Relaxed point defects in CaBe2N2 (I4/mcm)

Each is one defect in a periodic cell, named by the atoms that it adds and removes. Nearby atoms may have rearranged, and its site needn't be the most stable one. Unless it was free, the lattice is the bulk crystal's, which may come from another functional.

One N vacancy (Be32Ca16N31, charge +3), loosely relaxed in r2SCAN:
79
Lattice="5.5337 5.5337 -6.8425 5.5337 5.5337 6.8425 5.5337 -5.5337 -6.8425" pbc="T T T"
Be 11.774 2.083 -10.371
Be 9.006 0.704 -10.268
N 10.142 1.841 -10.297
N 9.253 -0.932 -10.228
Ca 8.351 2.858 -8.677
Ca 13.81 2.779 -8.57
N 6.524 -3.676 -6.855
Be 6.07 -2.22 -6.899
Be 9.35 -0.62 -6.844
N 9.206 0.886 -6.848
Be 7.693 1.037 -6.849
N 6.396 1.742 -6.842
N 11.969 1.801 -6.844
Be 10.366 2.067 -6.847
Be 11.745 3.443 -6.845
Be 6.209 3.454 -6.84
N 10.101 3.661 -6.844
N 7.341 4.57 -6.845
N 12.879 4.573 -6.837
Be 8.992 4.804 -6.843
Be 14.514 4.812 -6.84
Ca 5.433 0.083 -5.054
Ca 13.818 2.771 -5.117
Ca 5.52 5.483 -5.127
Ca 11.076 5.51 -5.121
Ca 8.352 2.862 -5.009
N 6.488 -1.817 -3.647
Be 4.851 -2.064 -3.524
N 9.254 -0.929 -3.457
Be 7.616 -0.686 -3.514
N 7.369 0.949 -3.458
N 7.366 6.476 -3.454
N 3.716 -0.933 -3.447
Be 3.465 0.693 -3.424
Be 9.007 0.705 -3.415
N 4.597 1.83 -3.424
N 10.142 1.843 -3.39
Be 6.239 2.077 -3.427
Be 4.846 3.469 -3.416
N 6.484 3.712 -3.416
N 9.251 4.603 -3.399
Be 7.615 4.846 -3.424
Be 8.996 6.229 -3.433
N 12.9 6.482 -3.382
N 10.129 7.365 -3.424
Be 11.772 7.613 -3.423
Be 11.774 2.081 -3.304
Be 10.383 3.471 -3.307
Be 13.149 4.848 -3.312
N 12.021 3.716 -3.168
Ca 2.859 2.662 -1.789
Ca 5.628 5.585 -1.832
Ca 10.965 5.63 -1.793
Ca 5.55 -0.026 -1.723
Ca 8.255 2.749 -1.712
Be 2.085 0.668 -0.003
Be 7.589 0.68 0.003
N 3.708 0.891 -0.002
N 9.229 0.918 0.009
N 6.463 1.818 0.001
Be 4.841 1.997 0.003
Be 10.33 2.022 0.008
Be 6.216 3.442 0
N 4.509 3.614 0.001
N 10.145 3.744 -0.011
N 7.333 4.579 -0.004
Be 8.963 4.847 -0.003
Be 7.571 6.221 0
N 9.201 6.469 -0.003
Be 10.304 7.605 0.006
N 10.122 9.223 0.001
Ca 8.254 2.756 1.714
Ca 2.846 2.666 1.783
Ca 5.632 5.587 1.832
Be 4.845 3.47 3.409
N 6.483 3.714 3.417
Be 7.615 4.847 3.418
N 7.369 6.478 3.451
Ca 5.515 5.487 5.128

One N vacancy (Be32Ca16N31, charge +1), loosely relaxed in r2SCAN:
79
Lattice="5.5337 5.5337 -6.8425 5.5337 5.5337 6.8425 5.5337 -5.5337 -6.8425" pbc="T T T"
N 9.243 -0.941 -10.264
Be 8.994 0.693 -10.271
N 10.124 1.826 -10.259
Be 11.762 2.068 -10.278
Ca 8.301 2.784 -8.586
Ca 13.819 2.771 -8.546
N 6.537 -3.641 -6.843
Be 6.263 -2.046 -6.846
Be 9.055 -0.686 -6.84
Be 7.619 0.755 -6.847
N 9.207 0.904 -6.845
N 6.455 1.799 -6.846
N 11.985 1.809 -6.847
Be 10.361 2.057 -6.845
Be 6.226 3.464 -6.844
Be 11.756 3.452 -6.846
N 10.112 3.678 -6.843
N 7.35 4.606 -6.844
N 12.896 4.597 -6.848
Be 8.994 4.82 -6.845
Be 14.541 4.843 -6.838
Ca 5.485 0.039 -5.084
Ca 8.292 2.778 -5.1
Ca 13.816 2.778 -5.142
Ca 5.529 5.53 -5.135
Ca 11.085 5.514 -5.138
N 6.475 -1.834 -3.452
Be 4.838 -2.074 -3.438
N 3.706 -0.94 -3.44
N 9.244 -0.941 -3.413
Be 7.602 -0.701 -3.449
Be 3.456 0.688 -3.421
Be 8.993 0.693 -3.416
N 7.354 0.933 -3.412
N 4.587 1.825 -3.423
N 10.123 1.827 -3.428
Be 6.231 2.068 -3.403
Be 11.761 2.067 -3.407
Be 4.839 3.463 -3.442
Be 10.372 3.46 -3.408
N 6.475 3.699 -3.422
N 12.009 3.699 -3.39
N 9.24 4.593 -3.406
Be 7.602 4.832 -3.421
Be 13.136 4.832 -3.396
Be 8.99 6.221 -3.419
N 7.356 6.464 -3.441
N 12.889 6.468 -3.423
N 10.121 7.358 -3.422
Be 11.765 7.602 -3.438
Ca 2.807 2.705 -1.759
Ca 11.007 5.571 -1.761
Ca 5.54 -0.02 -1.705
Ca 8.304 2.771 -1.713
Ca 5.549 5.525 -1.745
Be 2.093 0.706 -0.005
Be 7.61 0.705 0
N 3.731 0.912 0.002
N 9.265 0.962 -0.002
N 6.475 1.831 -0.002
Be 4.842 2.054 -0.002
Be 10.408 2.105 -0.001
Be 6.237 3.457 -0.003
N 4.57 3.691 -0.003
N 10.198 3.768 0.002
N 7.376 4.577 -0.002
Be 9.013 4.858 0
Be 7.59 6.222 -0.004
N 9.217 6.49 0.002
Be 10.353 7.607 0
N 10.13 9.238 -0.003
Ca 8.297 2.766 1.711
Ca 5.544 5.525 1.742
Ca 2.804 2.721 1.757
Be 4.839 3.463 3.44
N 6.475 3.699 3.423
Be 7.602 4.833 3.422
N 7.356 6.465 3.436
Ca 5.537 5.532 5.132

One N vacancy (Be32Ca16N31, charge -1), relaxed in r2SCAN:
79
Lattice="5.5337 5.5337 -6.8425 5.5337 5.5337 6.8425 5.5337 -5.5337 -6.8425" pbc="T T T"
N 9.245 -0.947 -10.351
Be 8.98 0.68 -10.353
N 10.11 1.814 -10.293
Be 11.753 2.059 -10.242
Ca 10.98 -0.02 -8.551
Ca 8.28 2.668 -8.544
Ca 13.812 2.8 -8.548
N 6.6 -3.571 -6.842
Be 6.42 -1.887 -6.841
Be 8.932 -0.734 -6.843
Be 7.561 0.613 -6.846
N 9.221 0.913 -6.839
N 6.452 1.786 -6.847
N 11.989 1.816 -6.836
Be 10.35 2.045 -6.843
Be 6.234 3.46 -6.843
Be 11.758 3.455 -6.838
N 10.116 3.678 -6.839
N 7.349 4.617 -6.847
N 12.914 4.612 -6.843
Be 8.998 4.811 -6.841
Be 14.565 4.867 -6.842
Ca 5.464 0.043 -5.06
Ca 10.983 -0.021 -5.137
Ca 8.282 2.666 -5.144
Ca 13.818 2.796 -5.139
Ca 5.556 5.543 -5.136
Ca 11.099 5.515 -5.139
Be 7.591 -0.712 -3.504
Be 4.835 3.46 -3.469
Be 10.361 3.452 -3.457
N 11.99 3.685 -3.531
N 12.881 6.472 -3.514
Be 11.761 7.601 -3.467
Be 4.826 -2.083 -3.392
N 3.698 -0.946 -3.435
Be 3.451 0.686 -3.414
N 4.585 1.822 -3.422
N 10.112 1.815 -3.403
Be 6.229 2.066 -3.376
Be 11.754 2.06 -3.445
N 6.468 3.694 -3.424
N 9.231 4.587 -3.407
Be 7.593 4.822 -3.43
Be 8.984 6.218 -3.423
N 7.348 6.457 -3.445
N 10.118 7.355 -3.421
N 6.456 -1.85 -3.315
N 9.246 -0.946 -3.34
Be 8.981 0.679 -3.333
N 7.351 0.937 -3.333
Be 13.124 4.823 -3.346
Ca 2.81 2.707 -1.781
Ca 11.002 5.574 -1.788
Ca 5.571 -0.026 -1.707
Ca 8.317 2.793 -1.713
Be 2.11 0.726 0
Be 7.635 0.728 -0.006
N 3.748 0.901 0.001
N 9.307 1.002 -0.001
N 6.491 1.843 -0.009
Be 4.85 2.051 -0.005
Be 10.486 2.184 -0.001
Be 6.233 3.464 -0.004
N 4.559 3.686 -0.004
N 10.258 3.831 -0.001
N 7.385 4.578 -0.002
Be 9.033 4.878 0
Be 7.582 6.228 0.002
N 9.207 6.511 0.003
Be 10.356 7.611 -0.003
N 10.144 9.254 0.003
Ca 8.31 2.793 1.711
Ca 2.816 2.7 1.78
N 6.468 3.696 3.424
Be 7.593 4.823 3.429
Be 4.835 3.46 3.468
N 7.35 6.458 3.459
Ca 5.559 5.543 5.134

One Ca vacancy (Be32Ca15N32, charge -2), loosely relaxed in r2SCAN:
79
Lattice="5.5337 5.5337 -6.8425 5.5337 5.5337 6.8425 5.5337 -5.5337 -6.8425" pbc="T T T"
Be 9.045 0.664 -10.309
Be 11.73 2.014 -10.311
N 9.205 -0.969 -10.134
N 10.092 1.861 -10.137
Ca 8.286 2.757 -8.557
Ca 13.825 2.77 -8.558
N 6.505 -3.672 -6.981
N 7.393 4.566 -6.981
Be 6.234 -2.073 -6.873
N 7.35 -0.917 -6.863
N 10.145 3.707 -6.864
Be 8.996 4.83 -6.871
Be 8.997 -0.689 -6.849
Be 7.599 0.711 -6.819
N 9.236 0.946 -6.807
N 6.47 1.843 -6.783
N 12.02 1.834 -6.804
Be 10.38 2.065 -6.849
Be 6.2 3.515 -6.806
Be 11.778 3.465 -6.816
N 12.903 4.6 -6.788
Be 14.58 4.866 -6.806
Ca 5.53 -0.002 -5.136
Ca 8.28 2.787 -5.136
Ca 11.068 5.526 -5.135
N 6.471 -1.847 -3.49
N 9.235 -0.948 -3.467
Be 7.598 -0.714 -3.455
Be 3.467 0.71 -3.458
N 4.595 1.843 -3.49
N 10.113 1.834 -3.47
Be 4.867 3.515 -3.469
Be 10.356 3.466 -3.461
N 9.229 4.599 -3.489
Be 7.552 4.866 -3.464
N 12.903 6.466 -3.492
Be 11.777 7.6 -3.455
Be 4.833 -2.072 -3.402
N 3.716 -0.919 -3.41
Be 8.996 0.687 -3.423
N 7.349 0.914 -3.411
Be 6.232 2.07 -3.401
Be 11.753 2.065 -3.422
N 11.989 3.707 -3.408
Be 13.135 4.833 -3.401
Be 8.995 6.233 -3.4
N 10.145 7.355 -3.412
N 6.504 3.669 -3.291
N 7.391 6.498 -3.295
Ca 5.538 5.535 -1.812
Ca 5.53 -0.008 -1.715
Ca 2.774 2.749 -1.711
Ca 8.314 2.774 -1.714
Ca 11.065 5.534 -1.718
N 9.207 0.965 -0.136
N 10.097 9.205 -0.135
Be 2.02 0.665 0.032
Be 7.603 0.7 -0.031
N 6.452 1.82 -0.024
Be 10.401 2.016 0.036
Be 4.82 2.066 0.026
Be 6.22 3.464 -0.008
N 4.58 3.698 0.038
N 7.363 4.585 0.035
Be 9 4.819 0.028
Be 7.603 6.22 -0.01
N 9.25 6.448 -0.02
Be 10.366 7.604 -0.03
N 3.698 0.929 0.06
N 10.13 3.689 0.058
Ca 2.745 2.741 1.702
Ca 8.314 2.748 1.702
Ca 5.539 5.535 1.705
Ca 8.315 8.315 1.702
Be 4.845 3.464 3.42
N 6.484 3.698 3.374
Be 7.602 4.845 3.419
N 7.364 6.48 3.375
Ca 5.536 5.536 5.225

One Be vacancy (Be31Ca16N32, charge -2), loosely relaxed in r2SCAN:
79
Lattice="5.5337 5.5337 -6.8425 5.5337 5.5337 6.8425 5.5337 -5.5337 -6.8425" pbc="T T T"
Ca 11.068 0.018 -12.014
N 9.24 -0.931 -10.284
Be 8.998 0.697 -10.271
N 10.129 1.831 -10.226
Be 11.764 2.062 -10.229
Ca 11.06 0.011 -8.554
Ca 8.314 2.759 -8.552
Ca 8.081 -2.714 -8.387
N 6.481 -3.903 -6.843
N 7.434 -0.868 -6.84
Be 9.021 -0.653 -6.842
Be 7.651 0.717 -6.842
N 9.303 0.995 -6.841
N 6.476 1.807 -6.842
N 12.045 1.899 -6.841
Be 10.423 2.119 -6.842
Be 6.253 3.429 -6.842
Be 11.814 3.513 -6.841
N 10.195 3.736 -6.842
N 7.444 4.487 -6.843
N 12.929 4.634 -6.841
Be 9.054 4.813 -6.842
Be 14.559 4.861 -6.842
Ca 8.077 -2.714 -5.299
Ca 5.587 -0.227 -5.298
Ca 11.063 0.013 -5.13
Ca 8.311 2.76 -5.131
Ca 11.072 5.57 -5.109
N 10.129 1.831 -3.462
Be 6.22 2.05 -3.46
Be 11.764 2.062 -3.456
Be 10.365 3.463 -3.457
N 9.233 4.588 -3.469
Be 4.831 -2.071 -3.385
N 6.471 -1.835 -3.415
N 3.699 -0.946 -3.372
N 9.24 -0.93 -3.402
Be 7.606 -0.696 -3.416
Be 3.468 0.7 -3.42
Be 8.999 0.697 -3.414
N 7.367 0.934 -3.402
N 4.589 1.827 -3.417
Be 4.819 3.453 -3.381
N 6.467 3.694 -3.422
N 12.005 3.699 -3.426
Be 7.595 4.827 -3.421
Be 13.139 4.837 -3.425
Be 9.002 6.234 -3.422
N 7.352 6.46 -3.371
N 12.9 6.467 -3.44
N 10.123 7.36 -3.424
Be 11.754 7.583 -3.382
Ca 5.539 0.035 -1.732
Ca 11.065 0.019 -1.67
Ca 8.321 2.762 -1.671
Ca 8.339 8.304 -1.732
Ca 11.123 5.307 -1.543
Be 2.091 0.59 0.001
Be 7.631 0.725 0.001
N 3.726 0.909 -0.001
N 9.274 0.964 0.001
N 6.48 1.856 0.001
Be 4.816 2.077 0
Be 10.511 2.208 0
Be 6.2 3.486 0.001
N 4.573 3.703 0
N 9.925 3.706 0.001
N 7.251 4.68 -0.001
Be 8.891 4.853 0.001
Be 7.582 6.285 0.001
N 9.217 6.483 0.001
Be 10.379 7.578 0.001
N 10.151 9.238 0.001
Ca 8.319 2.766 1.673
Ca 8.337 8.301 1.732
Be 4.819 3.454 3.383
N 6.468 3.694 3.424
Be 7.595 4.827 3.422
N 7.352 6.46 3.375

One interstitial Ca atom (Be32Ca17N32, charge +2), loosely relaxed in r2SCAN:
81
Lattice="5.5337 5.5337 -6.8425 5.5337 5.5337 6.8425 5.5337 -5.5337 -6.8425" pbc="T T T"
Ca 10.887 -0.041 -11.985
Be 11.766 2.053 -10.38
N 9.231 -0.971 -10.264
Be 9.005 0.653 -10.29
N 10.118 1.809 -10.311
Ca 8.261 -2.734 -8.553
Ca 8.287 2.447 -8.606
Be 6.21 -2.072 -6.882
N 7.353 -0.954 -6.92
Be 9.003 -0.698 -6.944
Be 7.574 0.65 -6.882
N 9.223 0.926 -6.891
N 6.472 1.816 -6.859
N 11.985 1.837 -6.851
Be 10.348 2.086 -6.858
Be 11.733 3.471 -6.858
N 10.077 3.74 -6.852
N 12.89 4.599 -6.888
Be 14.517 4.817 -6.944
N 6.447 -3.692 -6.807
Be 6.226 3.47 -6.741
N 7.309 4.625 -6.412
Be 9.009 4.812 -5.853
Ca 5.546 -0.014 -5.175
Ca 10.982 -0.007 -5.193
Ca 13.827 2.831 -5.191
Ca 8.326 -2.606 -5.144
Ca 8.211 2.546 -5.149
Ca 11.278 5.607 -5.147
N 9.22 4.598 -4.069
Be 10.356 3.458 -3.698
Be 7.566 4.816 -3.705
Be 9.003 6.25 -3.705
N 3.695 -0.942 -3.59
Be 3.474 0.72 -3.599
N 7.365 6.452 -3.577
Be 4.832 -2.085 -3.478
N 6.475 -1.836 -3.463
N 10.115 1.832 -3.481
N 11.985 3.703 -3.476
N 9.257 -0.945 -3.42
Be 7.629 -0.72 -3.444
Be 9.007 0.684 -3.401
N 7.369 0.914 -3.412
Be 6.233 2.058 -3.38
Be 11.753 2.065 -3.426
Be 4.838 3.437 -3.351
N 6.481 3.673 -3.355
Be 13.132 4.81 -3.401
N 12.902 6.446 -3.413
N 10.144 7.338 -3.358
Be 11.761 7.585 -3.379
N 4.6 1.792 -3.321
Ca 5.826 -0.001 -1.763
Ca 5.624 5.532 -1.761
Ca 8.285 8.2 -1.758
Ca 11.02 0.021 -1.709
Ca 8.305 2.786 -1.735
Ca 11.03 5.514 -1.734
Ca 3.12 -0.373 -1.348
N 9.239 0.93 -0.071
N 10.102 3.712 -0.112
Be 7.634 0.71 -0.037
N 6.47 1.813 -0.013
Be 10.357 2.075 -0.04
Be 6.216 3.454 -0.035
N 4.581 3.692 -0.036
N 7.34 4.598 0.05
Be 8.975 4.843 0.019
Be 10.362 7.602 -0.034
N 10.122 9.235 -0.033
Be 4.811 2.058 0.099
Be 7.581 6.235 0.058
N 9.222 6.474 0.052
N 3.658 0.974 0.433
Be 1.99 0.757 0.474
Ca 8.299 2.745 1.667
Be 7.564 4.811 3.246
Be 4.848 3.445 3.491
N 6.496 3.682 3.527
N 7.374 6.442 3.491

One interstitial Be atom (Be33Ca16N32, charge +2), loosely relaxed in r2SCAN:
81
Lattice="5.5337 5.5337 -6.8425 5.5337 5.5337 6.8425 5.5337 -5.5337 -6.8425" pbc="T T T"
Ca 11.032 0.03 -11.942
N 9.256 -0.917 -10.289
Be 8.978 0.706 -10.288
Be 11.736 2.094 -10.269
N 10.085 1.868 -10.248
Ca 8.3 -2.626 -8.556
Ca 11.06 -0.004 -8.556
Ca 8.298 2.621 -8.556
N 7.414 4.654 -7.25
Be 6.258 3.493 -6.966
N 6.509 1.87 -6.865
Be 9.048 4.78 -6.852
Be 6.213 -2.056 -6.766
N 7.338 -0.917 -6.825
Be 8.98 -0.707 -6.82
Be 7.615 0.707 -6.824
N 9.257 0.917 -6.821
N 12.015 1.82 -6.773
Be 10.381 2.056 -6.768
Be 11.775 3.45 -6.772
N 12.91 4.578 -6.83
Be 14.537 4.851 -6.824
N 6.453 -3.686 -6.668
N 10.142 3.687 -6.667
Ca 5.566 0.034 -5.171
Ca 8.259 -2.732 -5.096
Ca 8.326 2.736 -5.098
Ca 11.101 5.502 -5.098
N 4.609 1.847 -3.603
Be 6.242 2.084 -3.499
Be 4.848 3.478 -3.504
N 6.482 3.714 -3.494
N 10.112 7.354 -3.498
Be 11.746 7.589 -3.503
N 6.429 -1.792 -3.404
N 9.217 -0.956 -3.44
Be 7.59 -0.683 -3.443
Be 9.004 0.682 -3.444
Be 3.516 0.752 -3.419
N 7.376 0.955 -3.44
N 10.164 1.791 -3.411
Be 10.393 3.439 -3.428
N 12.044 3.662 -3.405
N 9.251 4.584 -3.421
Be 7.604 4.84 -3.428
Be 13.148 4.826 -3.446
Be 8.99 6.227 -3.428
N 12.87 6.449 -3.445
N 7.343 6.483 -3.418
Be 4.803 -2.043 -3.301
Be 11.791 2.039 -3.299
N 3.647 -0.88 -3.022
Be 2.762 -0.001 -1.714
Ca 5.676 0.001 -1.712
Ca 10.921 0.003 -1.716
Ca 8.3 2.767 -1.714
Ca 11.063 5.533 -1.714
Ca 8.3 8.3 -1.712
N 3.645 0.879 -0.404
Be 4.804 2.041 -0.126
Be 7.59 0.683 0.016
Be 2.012 0.752 -0.009
N 9.218 0.956 0.015
N 6.431 1.792 -0.021
Be 6.202 3.44 0.002
N 4.551 3.663 -0.021
N 7.344 4.585 -0.009
Be 8.991 4.84 0.002
Be 7.604 6.228 0
N 9.251 6.483 -0.008
Be 10.392 7.629 0.005
N 10.164 9.277 -0.02
Be 10.353 2.083 0.072
N 10.113 3.713 0.071
Ca 8.256 2.732 1.67
Ca 5.498 5.496 1.674
Ca 8.335 8.333 1.669
N 6.452 3.685 3.244
Be 4.819 3.45 3.34
Be 7.546 4.78 3.424
N 7.417 6.413 3.821
